Relaxed structures: CaLa2Si2

One point defect at a time was put into CaLa2Si2: Si vacancy; La vacancy; B interstitial. The perfect cell has 30 atoms. Its lattice was held, and the atoms relaxed.

CaLa2Si2 (P4/mbm), relaxed in r2SCAN:
{"group": "P4/mbm", "cell": {"a": 7.818, "c": 4.533}, "sites": [["Ca", "2a", 0, 0, 0], ["La", "4h", 0.1783, 0.6783, 0.5], ["Si", "4g", 0.1093, 0.3907, 0]]}

CaLa2Si2 (P4/mbm), relaxed in PBEsol:
{"group": "P4/mbm", "cell": {"a": 7.72, "c": 4.446}, "sites": [["Ca", "2a", 0, 0, 0], ["La", "4h", 0.1782, 0.6782, 0.5], ["Si", "4g", 0.1105, 0.3895, 0]]}

CaLa2Si2 (P4/mbm), relaxed in r2SCAN+SOC:
{"group": "P4/mbm", "cell": {"a": 7.818, "c": 4.532}, "sites": [["Ca", "2a", 0, 0, 0], ["La", "4h", 0.1783, 0.6783, 0.5], ["Si", "4g", 0.1093, 0.3907, 0]]}

A neutral Si vacancy in CaLa2Si2 (P4/mbm), 30-atom cell, relaxed in r2SCAN:
{"group": "Amm2", "cell": {"a": 13.6, "b": 11.056, "c": 11.056}, "sites": [["Ca", "4d", 0, 0.2386, 0.2446], ["Ca", "8f", 0.3344, 0.2494, 0.7519], ["La", "2b", 0.5, 0, 0.3212], ["La", "2b", 0.5, 0, 0.679], ["La", "4c", 0.1678, 0, 0.3222], ["La", "4c", 0.1722, 0, 0.6713], ["La", "4e", 0.5, 0.1778, 0.0007], ["La", "8f", 0.1703, 0.1803, 0.0035], ["Si", "2a", 0, 0, 0.1013], ["Si", "4c", 0.3296, 0, 0.891], ["Si", "4c", 0.333, 0, 0.1098], ["Si", "4d", 0, 0.1095, 0.5028], ["Si", "8f", 0.3336, 0.1094, 0.5007]]}

A neutral Si vacancy in CaLa2Si2 (P4/mbm), 30-atom cell, relaxed in PBEsol:
{"group": "Amm2", "cell": {"a": 13.338, "b": 10.918, "c": 10.918}, "sites": [["Ca", "4d", 0, 0.2405, 0.2456], ["Ca", "8f", 0.3342, 0.2495, 0.7518], ["La", "2b", 0.5, 0, 0.3212], ["La", "2b", 0.5, 0, 0.679], ["La", "4c", 0.1676, 0, 0.3221], ["La", "4c", 0.1719, 0, 0.6718], ["La", "4e", 0.5, 0.1777, 0.0004], ["La", "8f", 0.1699, 0.18, 0.0033], ["Si", "2a", 0, 0, 0.1027], ["Si", "4c", 0.33, 0, 0.8896], ["Si", "4c", 0.333, 0, 0.1107], ["Si", "4d", 0, 0.1105, 0.5022], ["Si", "8f", 0.3337, 0.1106, 0.5007]]}

A neutral La vacancy in CaLa2Si2 (P4/mbm), 30-atom cell, relaxed in r2SCAN:
{"group": "Amm2", "cell": {"a": 13.6, "b": 11.056, "c": 11.056}, "sites": [["Ca", "4e", 0.5, 0.2498, 0.2506], ["Ca", "8f", 0.1571, 0.2364, 0.7466], ["La", "2a", 0, 0, 0.333], ["La", "4c", 0.3305, 0, 0.3201], ["La", "4c", 0.3326, 0, 0.677], ["La", "4d", 0, 0.1713, 0.9999], ["La", "8f", 0.3308, 0.1794, 0.001], ["Si", "2b", 0.5, 0, 0.1085], ["Si", "2b", 0.5, 0, 0.8902], ["Si", "4c", 0.166, 0, 0.1161], ["Si", "4c", 0.1696, 0, 0.8992], ["Si", "4e", 0.5, 0.1094, 0.5008], ["Si", "8f", 0.1717, 0.1102, 0.4931]]}

A neutral La vacancy in CaLa2Si2 (P4/mbm), 30-atom cell, relaxed in PBEsol:
{"group": "Amm2", "cell": {"a": 13.338, "b": 10.918, "c": 10.918}, "sites": [["Ca", "4e", 0.5, 0.25, 0.2508], ["Ca", "8f", 0.1568, 0.2362, 0.7461], ["La", "2a", 0, 0, 0.3312], ["La", "4c", 0.3309, 0, 0.3199], ["La", "4c", 0.3323, 0, 0.6775], ["La", "4d", 0, 0.1713, 0.9998], ["La", "8f", 0.3314, 0.1795, 0.0015], ["Si", "2b", 0.5, 0, 0.1099], ["Si", "2b", 0.5, 0, 0.8894], ["Si", "4c", 0.1659, 0, 0.1175], ["Si", "4c", 0.17, 0, 0.8983], ["Si", "4e", 0.5, 0.1105, 0.501], ["Si", "8f", 0.1703, 0.1114, 0.4928]]}

A neutral B interstitial in CaLa2Si2 (P4/mbm), 30-atom cell, relaxed in r2SCAN:
{"group": "Amm2", "cell": {"a": 13.6, "b": 11.056, "c": 11.056}, "sites": [["B", "2b", 0.5, 0, 0.6293], ["Ca", "4d", 0, 0.2491, 0.7512], ["Ca", "8f", 0.335, 0.2466, 0.749], ["La", "2b", 0.5, 0, 0.179], ["La", "2b", 0.5, 0, 0.8555], ["La", "4c", 0.1652, 0, 0.1816], ["La", "4c", 0.1653, 0, 0.8249], ["La", "4e", 0.5, 0.1842, 0.4914], ["La", "8f", 0.1681, 0.1786, 0.5008], ["Si", "2a", 0, 0, 0.3932], ["Si", "2a", 0, 0, 0.6114], ["Si", "4c", 0.3343, 0, 0.387], ["Si", "4c", 0.3505, 0, 0.6063], ["Si", "4d", 0, 0.1095, 0.001], ["Si", "8f", 0.3279, 0.1097, 0.006]]}

A neutral B interstitial in CaLa2Si2 (P4/mbm), 30-atom cell, relaxed in PBEsol:
{"group": "Amm2", "cell": {"a": 13.338, "b": 10.918, "c": 10.918}, "sites": [["B", "2b", 0.5, 0, 0.6275], ["Ca", "4d", 0, 0.2494, 0.7514], ["Ca", "8f", 0.3351, 0.2466, 0.7492], ["La", "2b", 0.5, 0, 0.1779], ["La", "2b", 0.5, 0, 0.8547], ["La", "4c", 0.1649, 0, 0.1817], ["La", "4c", 0.1654, 0, 0.8243], ["La", "4e", 0.5, 0.1852, 0.4911], ["La", "8f", 0.1683, 0.178, 0.5011], ["Si", "2a", 0, 0, 0.3921], ["Si", "2a", 0, 0, 0.6129], ["Si", "4c", 0.3347, 0, 0.386], ["Si", "4c", 0.3475, 0, 0.6081], ["Si", "4d", 0, 0.1106, 0.001], ["Si", "8f", 0.328, 0.1109, 0.0062]]}

A neutral B interstitial in CaLa2Si2 (P4/mbm), 30-atom cell, relaxed in r2SCAN+SOC:
{"group": "Amm2", "cell": {"a": 13.596, "b": 11.057, "c": 11.057}, "sites": [["B", "2b", 0.5, 0, 0.6293], ["Ca", "4d", 0, 0.2491, 0.7512], ["Ca", "8f", 0.3351, 0.2465, 0.749], ["La", "2b", 0.5, 0, 0.1791], ["La", "2b", 0.5, 0, 0.8554], ["La", "4c", 0.1652, 0, 0.1817], ["La", "4c", 0.1654, 0, 0.8249], ["La", "4e", 0.5, 0.1842, 0.4914], ["La", "8f", 0.168, 0.1786, 0.5008], ["Si", "2a", 0, 0, 0.3931], ["Si", "2a", 0, 0, 0.6114], ["Si", "4c", 0.3342, 0, 0.387], ["Si", "4c", 0.3504, 0, 0.6063], ["Si", "4d", 0, 0.1095, 0.001], ["Si", "8f", 0.3279, 0.1098, 0.006]]}
